Relaxed structures from a DFT study of Co substituting for Al at the coincidence interface of RuAl(110) with Ti-terminated TiN(111)

They can include metastable forms and reference structures, such as a clean host or a free molecule. Learned potentials proposed many of the starting structures, and made any amorphous part.

A periodic cell (Al77CoN63Ru78Ti84, net moment 3 μB), relaxed in r2SCAN with the first 68 atoms held:
303
Lattice="-2.9827 8.4365 0 -17.8964 -4.2182 0 0.049 0.2962 22.4024" pbc="T T T"
N -12.57 -0.913 18.349
N -15.535 -0.338 18.343
N -14.607 4.693 18.337
N -14.542 -3.151 18.364
N -17.485 -2.55 18.403
N -9.612 -1.518 18.416
N -18.515 0.248 18.357
N -7.617 0.705 18.439
N -10.617 1.309 18.4
N -13.598 1.882 18.378
N -16.556 2.457 18.387
N -19.497 3.048 18.406
N -8.658 3.514 18.415
N -11.647 4.104 18.364
N -3.623 5.074 18.389
N -6.622 5.694 18.447
N -4.571 7.875 18.431
N -4.587 0.071 18.464
N -2.596 2.283 18.455
N -5.631 2.909 18.454
N -9.627 6.313 18.472
Ti -12.896 -2.577 19.523
Ti -15.791 -1.997 19.533
Ti -11.995 2.434 19.497
Ti -0.883 2.808 19.515
Ti -14.958 3.036 19.514
Ti -12.997 5.222 19.54
Ti -4.922 6.165 19.546
Ti -7.98 -0.923 19.558
Ti -10.929 -0.317 19.562
Ti -13.887 0.222 19.587
Ti -2.849 0.608 19.623
Ti -16.855 0.752 19.596
Ti -5.904 1.201 19.615
Ti -8.972 1.828 19.593
Ti -3.946 3.429 19.582
Ti -17.883 3.623 19.553
Ti -7.011 4.033 19.61
Ti -10.038 4.619 19.611
Ti -1.94 5.539 19.564
Ti -7.95 6.827 19.589
Ti -2.895 8.449 19.572
Ru -15.34 4.634 21.64
Ru -18.453 4.808 21.649
Ru -12.335 0.42 21.672
Ru -9.36 0.365 21.673
Ru -15.378 0.53 21.69
Ru -18.414 0.641 21.697
Ru -0.652 0.641 21.748
Ru -12.19 4.625 21.726
Ru -3.452 4.836 21.716
Ru -6.486 0.363 21.788
Ru -9.165 4.659 21.817
Ru -6.302 4.822 21.774
Al -10.859 -1.746 21.929
Al -13.932 -1.593 21.899
Al -17.003 -1.483 21.92
Ru -3.638 0.549 21.852
Al -13.752 2.548 21.922
Al -10.732 2.527 21.921
Al -16.845 2.63 21.941
Al -7.798 2.546 21.99
Al -4.996 2.647 22.024
Al -2.088 2.718 21.974
Al -19.919 2.755 21.967
Al -10.791 6.669 22.092
Al -4.99 6.977 22.1
Al -7.888 6.814 22.215
Al -16.956 -3.952 1.535
Ru -15.448 -1.88 1.534
Ru -12.424 -1.935 1.526
Al -16.937 0.246 1.507
Al -13.91 0.187 1.492
Al -10.907 0.156 1.509
Ru -15.399 2.309 1.542
Al -16.918 4.435 1.489
Al -13.888 4.381 1.504
Al -2.033 4.484 1.546
Ru -9.428 -1.962 1.602
Ru -18.444 -1.84 1.588
Al -7.955 0.175 1.603
Al -2.046 0.268 1.627
Ru -12.385 2.272 1.555
Ru -9.414 2.278 1.6
Ru -6.462 2.311 1.647
Ru -18.426 2.362 1.56
Ru -3.51 2.355 1.635
Al -10.884 4.365 1.599
Al -4.967 4.453 1.625
Ru -3.509 6.6 1.639
Al -5.014 0.218 1.682
Al -7.901 4.405 1.666
Ru -9.44 6.493 1.736
Ru -6.46 6.566 1.741
Al -13.924 -1.904 3.644
Ru -18.421 0.223 3.648
Ru -15.424 0.208 3.606
Ru -12.42 0.195 3.614
Ru -18.405 4.438 3.634
Ru -15.414 4.418 3.619
Al -16.923 -1.892 3.681
Al -10.936 -1.914 3.682
Ru -9.441 0.194 3.675
Ru -0.51 0.228 3.698
Al -19.895 2.334 3.723
Al -16.918 2.321 3.66
Al -13.918 2.306 3.658
Al -10.924 2.306 3.705
Al -2.01 2.33 3.746
Ru -12.429 4.406 3.665
Ru -9.439 4.414 3.736
Ru -3.488 4.444 3.715
Ru -6.475 0.208 3.752
Ru -3.493 0.224 3.762
Al -7.951 2.315 3.764
Al -4.978 2.325 3.787
Ru -6.455 4.433 3.757
Al -10.953 6.525 3.781
Al -7.956 6.54 3.841
Al -4.966 6.55 3.814
Al -16.923 0.195 5.706
Al -13.93 0.209 5.675
Al -10.931 0.223 5.731
Al -16.906 4.421 5.733
Ru -18.394 -1.922 5.825
Ru -15.41 -1.914 5.759
Ru -12.426 -1.894 5.764
Ru -9.46 -1.883 5.837
Al -7.963 0.228 5.831
Al -1.985 0.201 5.843
Ru -18.399 2.3 5.804
Ru -15.431 2.314 5.76
Ru -12.444 2.334 5.777
Ru -9.456 2.343 5.846
Al -19.878 4.414 5.776
Al -13.932 4.433 5.75
Al -10.96 4.442 5.806
Al -1.997 4.41 5.8
Al -4.976 0.215 5.876
Ru -6.473 2.338 5.904
Ru -3.48 2.313 5.893
Al -7.966 4.442 5.861
Al -4.967 4.425 5.864
Ru -6.463 6.533 5.918
Ru -3.466 6.516 5.874
Ru -9.466 6.554 5.902
Al -13.887 -1.909 7.833
Ru -15.428 0.181 7.775
Ru -12.446 0.252 7.775
Al -13.983 2.341 7.848
Al -16.857 -1.956 7.891
Al -10.944 -1.865 7.908
Ru -18.387 0.148 7.878
Ru -0.457 0.154 7.935
Ru -9.473 0.272 7.908
Al -16.919 2.293 7.891
Al -11.001 2.38 7.91
Ru -18.374 4.391 7.88
Ru -15.422 4.435 7.866
Ru -12.467 4.467 7.912
Ru -6.48 0.242 7.993
Ru -3.454 0.184 8
Al -19.855 2.263 7.965
Al -4.964 2.301 8.027
Al -1.951 2.265 7.983
Al -7.997 2.367 8.005
Ru -6.461 4.437 8.011
Ru -3.495 4.388 8.007
Ru -9.493 4.472 7.957
Al -4.947 6.51 8.004
Al -10.978 6.588 8.002
Al -7.977 6.556 8.02
Al -13.947 0.229 9.698
Al -16.849 0.066 9.817
Al -11.046 0.369 9.816
Al -19.741 4.333 9.944
Al -16.838 4.397 9.891
Al -14.034 4.495 9.921
Al -1.846 0.088 10.006
Al -4.924 0.194 10.024
Al -8 0.351 9.985
Al -1.912 4.285 9.965
Al -11.104 4.513 9.993
Al -8.094 4.486 10.004
Ru -15.214 -1.941 10.061
Ru -12.366 -1.759 10.123
Ru -15.535 2.221 10.141
Ru -12.67 2.381 10.096
Co -4.982 4.397 10.079
Ru -18.204 -2.033 10.167
Ru -9.491 -1.759 10.239
Ru -18.388 2.211 10.193
Ru -9.651 2.411 10.181
Ru -3.433 6.391 10.203
Ru -6.443 6.48 10.221
Ru -9.5 6.621 10.238
Ru -3.396 2.245 10.256
Ru -6.477 2.413 10.262
Ti -12.952 -2.582 12.299
Ti -16.007 -1.99 12.291
Ti -13.888 0.23 12.323
Ti -11.798 2.437 12.303
Ti -1.047 2.828 12.346
Ti -14.826 3.023 12.304
Ti -3.964 3.448 12.338
Ti -17.894 3.628 12.332
Ti -12.865 5.227 12.319
Ti -2.004 5.735 12.349
Ti -4.975 6.296 12.317
Ti -7.942 6.829 12.317
Ti -7.921 -1.066 12.353
Ti -10.872 -0.456 12.355
Ti -3.068 0.621 12.375
Ti -16.918 0.892 12.366
Ti -5.965 1.195 12.383
Ti -8.837 1.835 12.37
Ti -6.861 4.026 12.389
Ti -9.839 4.621 12.417
Ti -3.063 8.464 12.396
N -14.269 -1.45 13.45
N -12.21 0.742 13.44
N -11.237 -2.085 13.474
N -17.267 -0.819 13.483
N -9.24 0.137 13.495
N -1.372 1.17 13.509
N -15.215 1.362 13.466
N -4.314 1.774 13.54
N -18.215 1.982 13.523
N -10.187 2.952 13.547
N -13.178 3.54 13.497
N -2.343 4.009 13.506
N -16.207 4.147 13.458
N -5.278 4.597 13.537
N -19.244 4.773 13.458
N -8.232 5.171 13.533
N -11.218 5.746 13.512
N -6.284 -0.471 13.56
N -7.227 2.366 13.569
N -3.322 6.808 13.555
N -6.302 7.392 13.565
Ti -14.587 -3.134 14.642
Ti -17.565 -2.521 14.685
Ti -9.572 -1.545 14.699
Ti -12.572 -0.93 14.673
Ti -15.573 -0.321 14.667
Ti -18.569 0.303 14.7
Ti -7.613 0.677 14.742
Ti -10.567 1.275 14.688
Ti -13.541 1.862 14.655
Ti -2.644 2.298 14.722
Ti -16.534 2.492 14.677
Ti -19.526 3.115 14.705
Ti -11.564 4.093 14.723
Ti -14.566 4.701 14.671
Ti -3.638 5.132 14.714
Ti -6.617 5.713 14.726
Ti -9.573 6.296 14.729
Ti -4.633 7.932 14.745
Ti -4.643 0.085 14.763
Ti -5.604 2.891 14.756
Ti -8.569 3.498 14.764
N -12.906 -2.606 15.906
N -15.884 -2.004 15.921
N -10.92 -0.391 15.933
N -13.902 0.207 15.909
N -16.881 0.807 15.927
N -11.911 2.414 15.932
N -14.894 3.014 15.914
N -17.874 3.625 15.931
N -12.909 5.235 15.935
N -7.932 -0.99 15.978
N -2.973 0.624 15.99
N -5.948 1.225 16.005
N -8.927 1.821 15.976
N -0.978 2.823 15.953
N -3.964 3.43 15.982
N -6.942 4.042 15.998
N -9.924 4.642 15.979
N -1.97 5.638 15.958
N -4.957 6.249 15.986
N -7.934 6.849 16.003
N -2.965 8.452 15.959
Ti -14.213 -1.465 17.144
Ti -13.266 3.557 17.148
Ti -11.24 -2.057 17.171
Ti -17.206 -0.876 17.166
Ti -6.281 -0.451 17.238
Ti -9.281 0.165 17.213
Ti -12.26 0.759 17.182
Ti -1.291 1.14 17.226
Ti -15.222 1.345 17.189
Ti -18.197 1.922 17.198
Ti -7.27 2.356 17.24
Ti -10.272 2.962 17.188
Ti -2.313 3.941 17.208
Ti -16.231 4.163 17.155
Ti -5.304 4.565 17.236
Ti -19.194 4.759 17.193
Ti -11.268 5.78 17.223
Ti -3.27 6.755 17.213
Ti -6.265 7.378 17.245
Ti -4.268 1.753 17.271
Ti -8.296 5.193 17.258

A slab (Al77CoN63Ru78Ti84, net moment 20.3 μB), relaxed in r2SCAN with the first 68 atoms held:
303
Lattice="-2.9827 8.4365 0 -17.8964 -4.2182 0 0 0 33.09" pbc="T T F"
N -14.542 -3.151 12.512
N -12.57 -0.913 12.497
N -15.535 -0.338 12.491
N -18.515 0.248 12.505
N -10.617 1.309 12.548
N -13.598 1.882 12.526
N -16.556 2.457 12.535
N -11.647 4.104 12.512
N -14.607 4.693 12.485
N -3.623 5.074 12.537
N -17.485 -2.55 12.551
N -9.612 -1.518 12.564
N -4.587 0.071 12.612
N -7.617 0.705 12.587
N -2.596 2.283 12.603
N -5.631 2.909 12.602
N -19.497 3.048 12.554
N -8.658 3.514 12.564
N -6.622 5.694 12.595
N -9.627 6.313 12.62
N -4.571 7.875 12.579
Ti -11.995 2.434 13.645
Ti -12.896 -2.577 13.671
Ti -15.791 -1.997 13.681
Ti -18.78 -1.41 13.663
Ti -7.98 -0.923 13.706
Ti -10.929 -0.317 13.71
Ti -13.887 0.222 13.735
Ti -16.855 0.752 13.744
Ti -19.837 1.321 13.712
Ti -8.972 1.828 13.741
Ti -14.958 3.036 13.662
Ti -3.946 3.429 13.73
Ti -17.883 3.623 13.701
Ti -20.792 4.231 13.72
Ti -12.997 5.222 13.688
Ti -4.922 6.165 13.694
Ti -7.95 6.827 13.738
Ti -2.849 0.608 13.771
Ti -5.904 1.201 13.764
Ti -7.011 4.033 13.758
Ti -10.038 4.619 13.76
Ru -15.47 -3.628 15.797
Ru -12.335 0.42 15.821
Ru -9.36 0.365 15.821
Ru -15.378 0.53 15.838
Ru -18.414 0.641 15.845
Ru -15.34 4.634 15.788
Ru -6.486 0.363 15.936
Ru -0.652 0.641 15.897
Ru -12.19 4.625 15.875
Ru -6.302 4.822 15.922
Ru -3.452 4.836 15.864
Al -13.932 -1.593 16.047
Ru -3.638 0.549 16
Ru -9.165 4.659 15.965
Al -10.859 -1.746 16.077
Al -17.003 -1.483 16.068
Al -13.752 2.548 16.07
Al -10.732 2.527 16.069
Al -7.798 2.546 16.138
Al -16.845 2.63 16.089
Al -2.088 2.718 16.123
Al -19.919 2.755 16.115
Al -7.808 -1.767 16.24
Al -4.996 2.647 16.172
Al -4.99 6.977 16.248
Al -7.888 6.814 16.363
Ti -17.89 -4.203 6.531
Ti -12.9 -2.586 6.501
Ti -15.892 -1.993 6.508
Ti -18.882 -1.392 6.531
Ti -7.923 -0.965 6.541
Ti -10.908 -0.364 6.515
Ti -13.898 0.226 6.502
Ti -16.889 0.818 6.508
Ti -19.877 1.419 6.528
Ti -8.919 1.845 6.538
Ti -11.901 2.445 6.516
Ti -14.89 3.04 6.504
Ti -17.882 3.633 6.511
Ti -9.914 4.658 6.541
Ti -12.895 5.257 6.517
Ti -4.961 6.247 6.55
Ti -2.974 0.623 6.551
Ti -5.945 1.236 6.555
Ti -3.969 3.437 6.551
Ti -6.941 4.049 6.556
Ti -7.932 6.863 6.556
N -16.224 -3.674 7.629
N -11.242 -2.048 7.623
N -14.23 -1.455 7.616
N -17.218 -0.861 7.63
N -9.254 0.165 7.648
N -12.239 0.762 7.623
N -15.228 1.354 7.615
N -18.214 1.951 7.63
N -10.25 2.979 7.647
N -13.235 3.574 7.622
N -16.222 4.166 7.616
N -11.243 5.792 7.648
N -6.276 -0.439 7.674
N -1.311 1.149 7.657
N -4.291 1.76 7.676
N -7.271 2.373 7.672
N -2.307 3.96 7.654
N -5.289 4.572 7.675
N -8.266 5.185 7.672
N -3.3 6.775 7.656
N -6.281 7.387 7.677
Ti -14.565 -3.139 8.823
Ti -17.542 -2.546 8.846
Ti -9.59 -1.515 8.845
Ti -12.573 -0.921 8.824
Ti -15.559 -0.326 8.828
Ti -18.543 0.272 8.846
Ti -10.586 1.294 8.848
Ti -13.571 1.888 8.825
Ti -16.553 2.481 8.828
Ti -19.532 3.083 8.848
Ti -14.569 4.705 8.827
Ti -4.623 0.086 8.899
Ti -7.605 0.695 8.877
Ti -2.628 2.278 8.875
Ti -5.613 2.891 8.89
Ti -8.599 3.507 8.881
Ti -11.586 4.111 8.85
Ti -3.628 5.094 8.871
Ti -6.613 5.707 8.886
Ti -9.594 6.317 8.874
Ti -4.621 7.908 8.875
N -12.906 -2.599 10.072
N -15.878 -2.01 10.081
N -18.864 -1.41 10.103
N -7.937 -0.978 10.125
N -10.921 -0.377 10.089
N -13.901 0.212 10.071
N -2.961 0.61 10.137
N -16.877 0.803 10.078
N -5.95 1.226 10.148
N -19.859 1.403 10.101
N -8.936 1.835 10.119
N -11.922 2.431 10.083
N -14.906 3.019 10.069
N -3.962 3.416 10.127
N -17.876 3.614 10.081
N -6.954 4.036 10.137
N -20.852 4.217 10.106
N -9.935 4.65 10.119
N -12.913 5.249 10.086
N -4.951 6.236 10.129
N -7.938 6.85 10.146
Ti -16.206 -3.686 11.35
Ti -11.242 -2.051 11.326
Ti -14.215 -1.461 11.312
Ti -17.205 -0.879 11.325
Ti -12.261 0.762 11.333
Ti -15.223 1.345 11.342
Ti -10.28 2.971 11.347
Ti -13.266 3.564 11.31
Ti -16.227 4.158 11.315
Ti -6.28 -0.448 11.389
Ti -9.279 0.17 11.362
Ti -1.287 1.131 11.378
Ti -4.27 1.754 11.418
Ti -18.197 1.917 11.35
Ti -7.278 2.36 11.392
Ti -2.309 3.938 11.36
Ti -5.303 4.562 11.386
Ti -8.296 5.195 11.407
Ti -11.267 5.785 11.373
Ti -3.272 6.752 11.365
Ti -6.266 7.378 11.399
Al -16.866 4.733 18.048
Al -16.899 -3.65 18.085
Ru -15.394 -1.577 18.088
Ru -12.378 -1.637 18.082
Ru -18.389 -1.536 18.134
Al -10.866 0.449 18.076
Al -16.878 0.546 18.073
Al -13.861 0.485 18.059
Ru -15.347 2.605 18.095
Ru -12.339 2.563 18.105
Ru -9.368 2.566 18.142
Ru -18.371 2.663 18.111
Al -13.844 4.676 18.065
Al -1.973 4.784 18.099
Ru -9.386 -1.672 18.154
Al -7.917 0.463 18.157
Al -4.971 0.512 18.223
Al -1.991 0.568 18.17
Ru -6.415 2.604 18.185
Ru -3.459 2.655 18.173
Al -10.842 4.657 18.155
Al -7.854 4.698 18.208
Al -4.912 4.752 18.168
Ru -3.454 6.901 18.183
Ru -9.395 6.78 18.279
Ru -6.41 6.863 18.279
Al -16.865 -1.58 20.229
Al -13.876 -1.604 20.205
Al -10.897 -1.627 20.239
Ru -18.356 0.532 20.219
Ru -15.365 0.511 20.198
Ru -12.381 0.49 20.204
Ru -9.407 0.481 20.245
Ru -0.455 0.542 20.244
Al -16.858 2.626 20.213
Al -13.865 2.6 20.216
Al -10.882 2.589 20.245
Ru -18.352 4.745 20.199
Ru -15.366 4.715 20.194
Ru -12.386 4.687 20.233
Al -7.932 -1.63 20.318
Ru -6.433 0.49 20.291
Ru -3.441 0.525 20.291
Al -19.836 2.644 20.264
Al -7.911 2.595 20.288
Al -4.927 2.621 20.296
Al -1.954 2.64 20.272
Ru -9.39 4.69 20.282
Ru -6.404 4.724 20.291
Ru -3.429 4.749 20.258
Al -4.91 6.854 20.333
Al -7.908 6.827 20.359
Al -16.85 -3.698 22.335
Ru -15.364 -1.596 22.334
Ru -12.394 -1.607 22.344
Al -16.855 0.513 22.32
Al -13.872 0.507 22.315
Al -10.902 0.486 22.335
Ru -15.364 2.614 22.328
Al -16.858 4.726 22.314
Al -13.88 4.713 22.326
Ru -18.346 -1.59 22.362
Ru -9.417 -1.617 22.391
Al -7.926 0.496 22.375
Al -4.931 0.505 22.389
Al -1.937 0.518 22.371
Ru -18.34 2.624 22.355
Ru -12.361 2.606 22.367
Ru -9.43 2.606 22.402
Ru -6.422 2.612 22.396
Ru -3.437 2.623 22.396
Al -10.9 4.721 22.354
Al -7.909 4.717 22.387
Al -4.917 4.732 22.383
Al -1.937 4.735 22.354
Ru -9.406 6.822 22.42
Ru -6.411 6.838 22.421
Ru -3.421 6.847 22.396
Al -16.849 -1.601 24.449
Al -13.883 -1.607 24.441
Ru -18.337 0.509 24.441
Ru -15.36 0.502 24.421
Ru -12.38 0.525 24.443
Al -13.903 2.614 24.431
Ru -18.343 4.726 24.432
Ru -15.367 4.727 24.424
Al -10.913 -1.6 24.46
Al -7.917 -1.615 24.489
Ru -9.427 0.52 24.468
Ru -6.428 0.498 24.475
Ru -3.432 0.514 24.477
Ru -0.442 0.515 24.456
Al -19.825 2.617 24.48
Al -16.85 2.616 24.453
Co -10.902 2.61 24.499
Al -7.891 2.611 24.482
Al -4.929 2.617 24.503
Al -1.937 2.622 24.48
Ru -12.38 4.697 24.455
Ru -9.421 4.695 24.479
Ru -6.42 4.729 24.478
Ru -3.429 4.729 24.469
Al -7.905 6.837 24.509
Al -4.917 6.839 24.503
Al -16.843 -3.718 26.534
Ru -15.364 -1.606 26.544
Ru -12.399 -1.596 26.54
Ru -9.421 -1.603 26.548
Al -16.843 0.512 26.522
Al -13.893 0.503 26.524
Ru -15.356 2.617 26.546
Ru -12.402 2.615 26.515
Ru -9.414 2.615 26.535
Al -16.853 4.72 26.521
Al -13.898 4.732 26.527
Al -1.925 4.725 26.542
Ru -18.329 -1.6 26.557
Al -10.912 0.507 26.56
Al -7.915 0.502 26.555
Al -4.928 0.508 26.56
Al -1.928 0.507 26.552
Ru -18.332 2.615 26.559
Ru -6.429 2.613 26.591
Ru -3.423 2.617 26.582
Al -10.91 4.726 26.569
Al -7.905 4.728 26.563
Al -4.921 4.721 26.558
Ru -9.411 6.824 26.578
Ru -6.413 6.837 26.592
Ru -3.423 6.834 26.578

A slab (Al77CoN63Ru78Ti84, net moment 21.1 μB), relaxed in r2SCAN with the first 68 atoms held:
303
Lattice="-2.9827 8.4365 0 -17.8964 -4.2182 0 0 0 33.09" pbc="T T F"
N -14.542 -3.151 12.512
N -12.57 -0.913 12.497
N -15.535 -0.338 12.491
N -18.515 0.248 12.505
N -10.617 1.309 12.548
N -13.598 1.882 12.526
N -16.556 2.457 12.535
N -11.647 4.104 12.512
N -14.607 4.693 12.485
N -3.623 5.074 12.537
N -17.485 -2.55 12.551
N -9.612 -1.518 12.564
N -4.587 0.071 12.612
N -7.617 0.705 12.587
N -2.596 2.283 12.603
N -5.631 2.909 12.602
N -19.497 3.048 12.554
N -8.658 3.514 12.564
N -6.622 5.694 12.595
N -9.627 6.313 12.62
N -4.571 7.875 12.579
Ti -11.995 2.434 13.645
Ti -12.896 -2.577 13.671
Ti -15.791 -1.997 13.681
Ti -18.78 -1.41 13.663
Ti -7.98 -0.923 13.706
Ti -10.929 -0.317 13.71
Ti -13.887 0.222 13.735
Ti -16.855 0.752 13.744
Ti -19.837 1.321 13.712
Ti -8.972 1.828 13.741
Ti -14.958 3.036 13.662
Ti -3.946 3.429 13.73
Ti -17.883 3.623 13.701
Ti -20.792 4.231 13.72
Ti -12.997 5.222 13.688
Ti -4.922 6.165 13.694
Ti -7.95 6.827 13.738
Ti -2.849 0.608 13.771
Ti -5.904 1.201 13.764
Ti -7.011 4.033 13.758
Ti -10.038 4.619 13.76
Ru -15.47 -3.628 15.797
Ru -12.335 0.42 15.821
Ru -9.36 0.365 15.821
Ru -15.378 0.53 15.838
Ru -18.414 0.641 15.845
Ru -15.34 4.634 15.788
Ru -6.486 0.363 15.936
Ru -0.652 0.641 15.897
Ru -12.19 4.625 15.875
Ru -6.302 4.822 15.922
Ru -3.452 4.836 15.864
Al -13.932 -1.593 16.047
Ru -3.638 0.549 16
Ru -9.165 4.659 15.965
Al -10.859 -1.746 16.077
Al -17.003 -1.483 16.068
Al -13.752 2.548 16.07
Al -10.732 2.527 16.069
Al -7.798 2.546 16.138
Al -16.845 2.63 16.089
Al -2.088 2.718 16.123
Al -19.919 2.755 16.115
Al -7.808 -1.767 16.24
Al -4.996 2.647 16.172
Al -4.99 6.977 16.248
Al -7.888 6.814 16.363
Ti -17.89 -4.203 6.53
Ti -12.9 -2.586 6.5
Ti -15.892 -1.993 6.508
Ti -18.882 -1.392 6.531
Ti -7.923 -0.964 6.541
Ti -10.908 -0.364 6.515
Ti -13.898 0.226 6.501
Ti -16.889 0.818 6.508
Ti -19.877 1.419 6.528
Ti -8.919 1.845 6.538
Ti -11.9 2.445 6.516
Ti -14.89 3.04 6.504
Ti -17.882 3.633 6.511
Ti -9.914 4.658 6.541
Ti -12.895 5.257 6.517
Ti -4.96 6.248 6.55
Ti -2.974 0.623 6.551
Ti -5.944 1.236 6.555
Ti -3.969 3.437 6.551
Ti -6.941 4.049 6.556
Ti -7.932 6.863 6.556
N -16.224 -3.674 7.629
N -11.242 -2.048 7.623
N -14.23 -1.455 7.616
N -17.218 -0.861 7.63
N -9.254 0.165 7.648
N -12.239 0.762 7.623
N -15.228 1.354 7.615
N -18.214 1.952 7.63
N -10.25 2.979 7.647
N -13.235 3.574 7.622
N -16.222 4.166 7.615
N -11.243 5.792 7.648
N -6.275 -0.438 7.674
N -1.311 1.149 7.656
N -4.291 1.76 7.676
N -7.271 2.373 7.672
N -2.307 3.96 7.653
N -5.289 4.572 7.675
N -8.266 5.185 7.672
N -3.3 6.775 7.656
N -6.281 7.387 7.677
Ti -14.565 -3.139 8.823
Ti -17.542 -2.546 8.846
Ti -9.59 -1.515 8.845
Ti -12.573 -0.921 8.824
Ti -15.559 -0.326 8.828
Ti -18.543 0.272 8.846
Ti -10.586 1.294 8.848
Ti -13.571 1.888 8.825
Ti -16.552 2.481 8.828
Ti -19.532 3.083 8.848
Ti -14.569 4.705 8.827
Ti -4.623 0.086 8.899
Ti -7.605 0.695 8.877
Ti -2.628 2.278 8.875
Ti -5.613 2.891 8.889
Ti -8.599 3.507 8.881
Ti -11.586 4.111 8.85
Ti -3.628 5.094 8.871
Ti -6.613 5.707 8.886
Ti -9.594 6.317 8.874
Ti -4.621 7.908 8.875
N -12.906 -2.599 10.071
N -15.878 -2.01 10.081
N -18.864 -1.41 10.103
N -7.937 -0.978 10.125
N -10.921 -0.377 10.089
N -13.901 0.212 10.071
N -2.961 0.61 10.137
N -16.877 0.803 10.078
N -5.95 1.226 10.148
N -19.859 1.403 10.101
N -8.936 1.835 10.119
N -11.922 2.431 10.083
N -14.905 3.019 10.069
N -3.962 3.416 10.127
N -17.876 3.614 10.081
N -6.954 4.036 10.137
N -20.851 4.217 10.106
N -9.935 4.65 10.119
N -12.913 5.249 10.086
N -4.95 6.236 10.129
N -7.938 6.85 10.146
Ti -16.206 -3.687 11.349
Ti -11.242 -2.051 11.326
Ti -14.215 -1.462 11.312
Ti -17.205 -0.879 11.325
Ti -12.261 0.762 11.333
Ti -15.223 1.345 11.342
Ti -10.279 2.971 11.347
Ti -13.266 3.564 11.31
Ti -16.226 4.158 11.315
Ti -6.28 -0.448 11.389
Ti -9.279 0.17 11.362
Ti -1.287 1.131 11.378
Ti -4.27 1.754 11.418
Ti -18.197 1.917 11.35
Ti -7.277 2.36 11.392
Ti -2.309 3.938 11.36
Ti -5.303 4.562 11.386
Ti -8.296 5.195 11.407
Ti -11.267 5.785 11.373
Ti -3.272 6.752 11.365
Ti -6.266 7.378 11.399
Al -16.867 4.733 18.048
Al -16.899 -3.651 18.088
Ru -15.395 -1.577 18.086
Ru -12.377 -1.64 18.08
Ru -18.389 -1.537 18.133
Al -10.864 0.449 18.071
Al -16.878 0.545 18.074
Al -13.861 0.484 18.061
Ru -15.347 2.603 18.095
Ru -12.337 2.562 18.106
Ru -9.368 2.568 18.146
Ru -18.371 2.662 18.11
Al -13.844 4.674 18.062
Al -1.972 4.784 18.101
Ru -9.385 -1.673 18.152
Al -7.918 0.464 18.156
Al -4.971 0.512 18.223
Al -1.992 0.568 18.171
Ru -6.416 2.605 18.187
Ru -3.461 2.655 18.173
Al -10.84 4.657 18.152
Al -7.854 4.699 18.211
Al -4.914 4.752 18.168
Ru -3.455 6.901 18.181
Ru -9.395 6.783 18.279
Ru -6.411 6.863 18.28
Al -16.863 -1.581 20.229
Al -13.874 -1.606 20.201
Al -10.896 -1.628 20.236
Ru -18.355 0.532 20.221
Ru -15.366 0.51 20.201
Ru -12.374 0.486 20.201
Ru -9.409 0.479 20.245
Ru -0.457 0.543 20.244
Al -16.857 2.625 20.215
Al -13.861 2.598 20.213
Ru -18.351 4.744 20.2
Ru -15.364 4.712 20.192
Ru -12.382 4.693 20.229
Al -7.931 -1.628 20.319
Ru -6.435 0.493 20.292
Ru -3.443 0.526 20.293
Al -19.841 2.645 20.258
Al -10.879 2.592 20.25
Al -7.911 2.598 20.293
Al -4.932 2.622 20.298
Al -1.955 2.641 20.267
Ru -9.392 4.699 20.284
Ru -6.404 4.725 20.296
Ru -3.433 4.749 20.257
Al -4.912 6.856 20.333
Al -7.906 6.83 20.364
Al -16.85 -3.695 22.334
Ru -15.355 -1.589 22.33
Ru -12.385 -1.612 22.338
Al -16.855 0.513 22.33
Al -13.865 0.504 22.312
Al -10.905 0.496 22.348
Ru -18.351 2.616 22.347
Ru -15.359 2.604 22.326
Ru -12.38 2.607 22.345
Al -16.857 4.722 22.311
Al -13.882 4.711 22.327
Ru -18.352 -1.58 22.355
Ru -9.419 -1.615 22.385
Al -7.925 0.496 22.38
Al -4.931 0.504 22.394
Al -1.934 0.521 22.375
Ru -9.405 2.607 22.39
Ru -6.419 2.614 22.411
Ru -3.44 2.62 22.39
Al -10.902 4.715 22.363
Al -7.907 4.722 22.392
Al -4.909 4.733 22.392
Al -1.946 4.735 22.353
Ru -9.411 6.826 22.422
Ru -6.409 6.838 22.43
Ru -3.424 6.85 22.392
Al -16.845 -1.611 24.401
Al -13.866 -1.606 24.428
Ru -12.41 0.507 24.445
Al -16.853 2.63 24.396
Al -13.869 2.62 24.424
Ru -18.343 4.729 24.442
Ru -15.372 4.718 24.436
Al -10.916 -1.6 24.474
Al -7.927 -1.603 24.503
Ru -18.329 0.507 24.495
Ru -15.375 0.51 24.476
Ru -9.419 0.505 24.462
Ru -6.423 0.505 24.482
Ru -3.427 0.504 24.483
Ru -0.44 0.52 24.467
Al -19.837 2.622 24.461
Al -10.911 2.612 24.479
Al -7.916 2.613 24.508
Al -4.915 2.615 24.51
Al -1.946 2.612 24.459
Ru -12.398 4.724 24.452
Ru -9.411 4.718 24.474
Ru -6.409 4.721 24.483
Ru -3.406 4.724 24.482
Al -7.91 6.829 24.519
Al -4.904 6.83 24.513
Al -16.833 -3.729 26.537
Ru -18.3 -1.585 26.525
Ru -15.397 -1.577 26.514
Co -16.845 0.505 26.513
Al -10.92 0.513 26.539
Ru -18.295 2.589 26.524
Ru -15.397 2.598 26.509
Al -16.861 4.737 26.524
Al -13.901 4.743 26.535
Al -10.918 4.729 26.549
Ru -12.424 -1.594 26.56
Ru -9.43 -1.599 26.576
Al -13.889 0.51 26.57
Al -7.929 0.509 26.554
Al -4.919 0.503 26.565
Al -1.918 0.487 26.56
Ru -12.431 2.62 26.56
Ru -9.426 2.619 26.581
Ru -6.413 2.611 26.594
Ru -3.39 2.61 26.588
Al -7.913 4.723 26.558
Al -4.908 4.718 26.563
Al -1.918 4.721 26.595
Ru -9.413 6.833 26.591
Ru -6.404 6.828 26.597
Ru -3.39 6.825 26.591
